Relaxed structures: I4/mmm In(110) on P6/mmm MgB2(10-10)

9 cells of In(110) on 9 of MgB2(10-10), with [1-11] along [1-21-1]; the film is strained by +0.2% and −3.2% in the plane and +3.5% along its normal. The learned potential PET-MAD placed the film on the substrate, for up to three pairs of terminations. DFT then relaxed up to 6 Å on each side of the interface, with the rest of the substrate held and the rest of the film rigid, and the same atoms of each slab alone.

The interface (B90In45Mg45), relaxed in r2SCAN+rVV10:
180
Lattice="9.2025 3.4914 0 0 10.4743 0 0 0 38.4" pbc="T T F"
Mg 1.526 3.494 7.494
Mg 4.594 3.494 7.494
Mg 7.661 3.494 7.494
Mg 1.526 6.986 7.494
Mg 4.594 6.986 7.494
Mg 7.661 6.986 7.494
Mg 1.526 10.477 7.494
Mg 4.594 10.477 7.494
Mg 7.661 10.477 7.494
B 3.066 1.744 8.425
B 3.066 5.236 8.425
B 6.133 5.236 8.425
B 9.201 5.236 8.425
B 3.066 8.727 8.425
B 6.133 8.727 8.425
B 9.201 8.727 8.425
B 6.133 12.219 8.425
B 9.201 12.219 8.425
B 1.531 1.746 9.189
B 4.599 1.746 9.189
B 1.531 5.238 9.189
B 4.599 5.238 9.189
B 7.666 5.238 9.189
B 1.531 8.729 9.189
B 4.599 8.729 9.189
B 7.666 8.729 9.189
B 7.666 12.221 9.189
Mg 3.066 3.492 10.134
Mg 6.133 3.492 10.134
Mg 9.201 3.492 10.134
Mg 3.066 6.983 10.134
Mg 6.133 6.983 10.134
Mg 9.201 6.983 10.134
Mg 3.066 10.475 10.134
Mg 6.133 10.475 10.134
Mg 9.201 10.475 10.134
B 1.533 1.747 10.988
B 4.6 1.747 10.988
B 1.533 5.239 10.988
B 4.6 5.239 10.988
B 7.668 5.238 10.988
B 1.533 8.73 10.988
B 4.6 8.73 10.988
B 7.668 8.73 10.988
B 7.668 12.221 10.988
B 3.066 1.747 11.845
B 3.066 5.238 11.845
B 6.134 5.238 11.845
B 9.201 5.238 11.845
B 3.066 8.73 11.845
B 6.134 8.73 11.845
B 9.201 8.73 11.845
B 6.134 12.221 11.845
B 9.201 12.221 11.845
Mg 1.534 3.491 12.73
Mg 4.601 3.491 12.73
Mg 7.669 3.491 12.73
Mg 1.534 6.983 12.73
Mg 4.601 6.983 12.73
Mg 7.669 6.983 12.73
Mg 1.534 10.474 12.73
Mg 4.601 10.474 12.73
Mg 7.669 10.474 12.73
B 0 1.746 13.615
B 3.067 1.746 13.615
B 0 5.237 13.615
B 3.067 5.237 13.615
B 6.135 5.237 13.615
B 0 8.729 13.615
B 3.067 8.729 13.615
B 6.135 8.729 13.615
B 6.135 12.22 13.615
B 1.534 1.746 14.501
B 4.601 1.746 14.501
B 1.534 5.237 14.501
B 4.601 5.237 14.501
B 7.669 5.237 14.501
B 1.534 8.729 14.501
B 4.601 8.729 14.501
B 7.669 8.729 14.501
B 7.669 12.22 14.501
Mg 0.001 0.002 15.375
Mg 0 3.499 15.387
Mg 3.066 3.495 15.382
Mg 6.135 3.488 15.377
Mg 0 6.987 15.377
Mg 3.074 6.981 15.383
Mg 6.137 6.981 15.389
Mg 3.07 10.475 15.374
Mg 6.133 10.473 15.379
B 1.542 1.752 16.282
B 1.536 5.243 16.288
B 4.606 5.234 16.287
B 7.68 5.24 16.283
B 1.531 8.731 16.282
B 4.598 8.727 16.287
B 7.664 8.732 16.29
B 4.607 12.22 16.286
B 7.667 12.22 16.281
B 0.009 1.746 17.134
B 3.07 1.746 17.127
B 3.071 5.237 17.146
B 6.144 5.213 17.142
B 0 5.27 17.145
B 3.067 8.736 17.135
B 6.138 12.211 17.142
B 9.194 12.232 17.136
B 6.13 8.737 17.155
Mg 4.579 3.496 18.036
Mg 7.671 3.515 18.022
Mg 1.564 6.987 18.034
Mg 1.555 10.468 18.022
Mg 4.583 10.464 18.049
Mg 7.665 10.464 18.018
Mg 1.537 3.512 18.078
Mg 4.606 6.975 18.063
Mg 7.675 6.997 18.067
B 3.082 1.737 18.943
B 3.055 8.721 18.944
B 0.024 1.781 18.962
B 3.075 5.241 18.988
B 6.16 5.221 18.966
B 0.001 5.277 18.972
B 6.124 8.71 18.994
B 6.141 12.21 18.978
B 9.192 12.261 18.967
B 1.555 1.747 19.629
B 4.614 1.752 19.68
B 4.617 5.232 19.654
B 1.538 5.261 19.663
B 7.69 5.265 19.69
B 1.514 8.734 19.674
B 4.575 8.678 19.694
B 7.671 8.739 19.709
B 7.667 12.238 19.666
In 0.127 7.04 20.91
In 0.037 0.205 20.957
In 5.814 3.537 20.988
In 6.018 10.342 20.961
In 7.84 7.012 21.368
In 3.047 1.719 21.515
In 4.736 6.69 21.45
In 2.939 9.062 21.526
In 1.707 4.439 21.833
In 7.618 12.308 22.94
In 6.585 4.853 23.786
In 5.981 8.15 23.828
In 8.88 9.433 23.848
In 4.78 11.09 23.849
In 0.334 2.559 23.87
In 2.75 6.921 23.888
In 1.257 9.99 23.886
In 3.631 3.72 24.013
In 2.602 1.666 26.262
In 5.669 2.83 26.262
In 8.737 3.994 26.262
In 1.579 4.77 26.262
In 4.647 5.934 26.262
In 7.714 7.098 26.262
In 0.557 7.873 26.262
In 3.624 9.037 26.262
In 6.692 10.201 26.262
In 0.558 2.629 28.636
In 3.625 3.793 28.636
In 6.693 4.957 28.636
In 2.603 6.896 28.636
In 5.67 8.06 28.636
In 8.738 9.224 28.636
In 1.58 10 28.636
In 4.648 11.164 28.636
In 7.715 12.328 28.636
In 2.604 1.665 31.031
In 5.671 2.829 31.031
In 8.739 3.993 31.031
In 1.581 4.769 31.031
In 4.649 5.932 31.031
In 7.716 7.096 31.031
In 0.559 7.872 31.031
In 3.626 9.036 31.031
In 6.694 10.2 31.031

The strained slab of I4/mmm In(110) alone (In45), relaxed in r2SCAN+rVV10:
45
Lattice="9.2025 3.4914 0 0 10.4743 0 0 0 23.04" pbc="T T F"
In 2.628 1.709 6.687
In 5.696 2.873 6.687
In 8.763 4.037 6.687
In 1.606 4.813 6.687
In 4.673 5.977 6.687
In 7.741 7.141 6.687
In 0.583 7.916 6.687
In 3.651 9.08 6.687
In 6.718 10.244 6.687
In 0.582 2.678 9.135
In 3.65 3.842 9.135
In 6.717 5.005 9.135
In 2.627 6.945 9.135
In 5.695 8.109 9.135
In 8.762 9.273 9.135
In 1.605 10.049 9.135
In 4.672 11.212 9.135
In 7.74 12.376 9.135
In 2.627 1.709 11.52
In 5.695 2.873 11.52
In 8.762 4.037 11.52
In 1.605 4.813 11.52
In 4.673 5.977 11.52
In 7.74 7.14 11.52
In 0.583 7.916 11.52
In 3.65 9.08 11.52
In 6.718 10.244 11.52
In 0.584 2.672 13.894
In 3.651 3.836 13.894
In 6.718 5 13.894
In 2.628 6.939 13.894
In 5.696 8.103 13.894
In 8.764 9.267 13.894
In 1.606 10.043 13.894
In 4.673 11.207 13.894
In 7.741 12.37 13.894
In 2.63 1.708 16.289
In 5.697 2.872 16.289
In 8.765 4.036 16.289
In 1.607 4.811 16.289
In 4.675 5.975 16.289
In 7.742 7.139 16.289
In 0.585 7.915 16.289
In 3.652 9.079 16.289
In 6.72 10.243 16.289

The interface (B90In45Mg45), relaxed in r2SCAN+rVV10:
180
Lattice="9.2025 3.4914 0 0 10.4743 0 0 0 38.4" pbc="T T F"
B 3.063 1.748 7.375
B 3.063 5.24 7.375
B 6.131 5.24 7.375
B 9.198 5.24 7.375
B 3.063 8.731 7.375
B 6.131 8.731 7.375
B 9.198 8.731 7.375
B 6.131 12.223 7.375
B 9.198 12.223 7.375
B 1.528 1.748 7.857
B 4.596 1.748 7.857
B 1.528 5.24 7.857
B 4.596 5.24 7.857
B 7.663 5.24 7.857
B 1.528 8.731 7.857
B 4.596 8.731 7.857
B 7.663 8.731 7.857
B 7.663 12.223 7.857
Mg 3.066 3.493 8.889
Mg 6.133 3.493 8.889
Mg 9.201 3.493 8.889
Mg 3.066 6.984 8.889
Mg 6.133 6.984 8.889
Mg 9.201 6.984 8.889
Mg 3.066 10.476 8.889
Mg 6.133 10.476 8.889
Mg 9.201 10.476 8.889
B 1.532 1.746 9.724
B 4.6 1.746 9.724
B 1.532 5.237 9.724
B 4.6 5.237 9.724
B 7.667 5.237 9.724
B 1.532 8.729 9.724
B 4.6 8.729 9.724
B 7.667 8.729 9.724
B 7.667 12.22 9.724
B 3.065 1.746 10.577
B 3.065 5.238 10.577
B 6.133 5.238 10.577
B 9.2 5.238 10.577
B 3.065 8.729 10.577
B 6.133 8.729 10.577
B 9.2 8.729 10.577
B 6.133 12.221 10.577
B 9.2 12.221 10.577
Mg 1.531 3.491 11.485
Mg 4.599 3.491 11.485
Mg 7.667 3.491 11.485
Mg 1.531 6.983 11.485
Mg 4.599 6.983 11.485
Mg 7.667 6.983 11.485
Mg 1.531 10.474 11.485
Mg 4.599 10.474 11.485
Mg 7.667 10.474 11.485
B 0 1.746 12.336
B 3.067 1.746 12.336
B 0 5.237 12.336
B 3.067 5.237 12.336
B 6.135 5.237 12.336
B 0 8.729 12.336
B 3.067 8.729 12.336
B 6.135 8.729 12.336
B 6.135 12.22 12.336
B 1.534 1.746 13.222
B 4.601 1.746 13.222
B 1.534 5.237 13.222
B 4.601 5.237 13.222
B 7.669 5.237 13.222
B 1.534 8.729 13.222
B 4.601 8.729 13.222
B 7.669 8.729 13.222
B 7.669 12.22 13.222
Mg 0 0 14.108
Mg 0 3.491 14.108
Mg 3.067 3.491 14.108
Mg 6.135 3.491 14.108
Mg 0 6.983 14.108
Mg 3.067 6.983 14.108
Mg 6.135 6.983 14.108
Mg 3.067 10.474 14.108
Mg 6.135 10.474 14.108
B 1.534 1.747 15.007
B 4.601 1.746 15.005
B 1.534 5.239 15.009
B 4.602 5.239 15.007
B 7.67 5.239 15.007
B 1.532 8.729 15.007
B 4.6 8.729 15.007
B 7.668 8.729 15.009
B 7.667 12.221 15.007
B 0.001 1.747 15.853
B 3.067 1.748 15.853
B -0.001 5.239 15.86
B 3.067 5.241 15.86
B 6.138 5.234 15.857
B 3.064 8.733 15.859
B 6.135 8.726 15.861
B 6.134 12.218 15.853
B 9.199 12.223 15.854
Mg 1.534 3.494 16.723
Mg 4.602 3.497 16.725
Mg 7.669 3.495 16.72
Mg 1.533 6.983 16.724
Mg 4.601 6.986 16.728
Mg 7.669 6.987 16.723
Mg 1.533 10.473 16.721
Mg 4.599 10.472 16.726
Mg 7.666 10.475 16.722
B 0.004 1.745 17.712
B 3.069 1.748 17.704
B 0 5.24 17.718
B 3.071 5.239 17.71
B 6.138 5.232 17.708
B 3.062 8.738 17.707
B 6.13 8.729 17.712
B 6.131 12.224 17.706
B 9.197 12.228 17.712
B 1.538 1.739 18.413
B 4.6 1.752 18.421
B 1.536 5.233 18.428
B 4.607 5.234 18.438
B 7.675 5.237 18.411
B 1.526 8.732 18.417
B 4.595 8.737 18.442
B 7.666 8.736 18.425
B 7.662 12.232 18.409
Mg 0.002 3.486 19.39
Mg 3.056 3.486 19.378
Mg 6.151 3.485 19.393
Mg 9.198 3.497 19.41
Mg 3.06 6.996 19.364
Mg 6.145 6.969 19.37
Mg 3.053 10.492 19.386
Mg 6.145 10.487 19.379
Mg 9.193 10.489 19.385
In 4.646 8.729 21.237
In 4.601 1.748 21.334
In 4.547 5.229 21.257
In 1.516 5.331 21.329
In 1.5 1.84 21.439
In 7.607 5.233 21.434
In 7.669 8.668 21.354
In 1.596 8.755 21.387
In 7.708 12.133 21.451
In 0.025 0.045 23.64
In 6.091 2.62 23.864
In 2.04 4.108 23.895
In 8.132 6.856 23.879
In 1.109 7.268 23.878
In 7.198 10.08 23.878
In 3.121 11.642 23.926
In 5.118 5.64 24.012
In 4.098 8.652 24.019
In 1.037 2.258 26.194
In 4.104 3.422 26.194
In 7.172 4.586 26.194
In 0.014 5.362 26.194
In 3.082 6.526 26.194
In 6.149 7.689 26.194
In 2.059 9.629 26.194
In 5.127 10.793 26.194
In 8.194 11.957 26.194
In 0.015 0.117 28.568
In 3.083 1.281 28.568
In 6.15 2.445 28.568
In 2.06 4.385 28.568
In 5.128 5.548 28.568
In 8.195 6.712 28.568
In 1.038 7.488 28.568
In 4.105 8.652 28.568
In 7.173 9.816 28.568
In 1.039 2.257 30.963
In 4.106 3.421 30.963
In 7.174 4.585 30.963
In 0.016 5.36 30.963
In 3.084 6.524 30.963
In 6.151 7.688 30.963
In 2.061 9.628 30.963
In 5.129 10.791 30.963
In 8.196 11.955 30.963
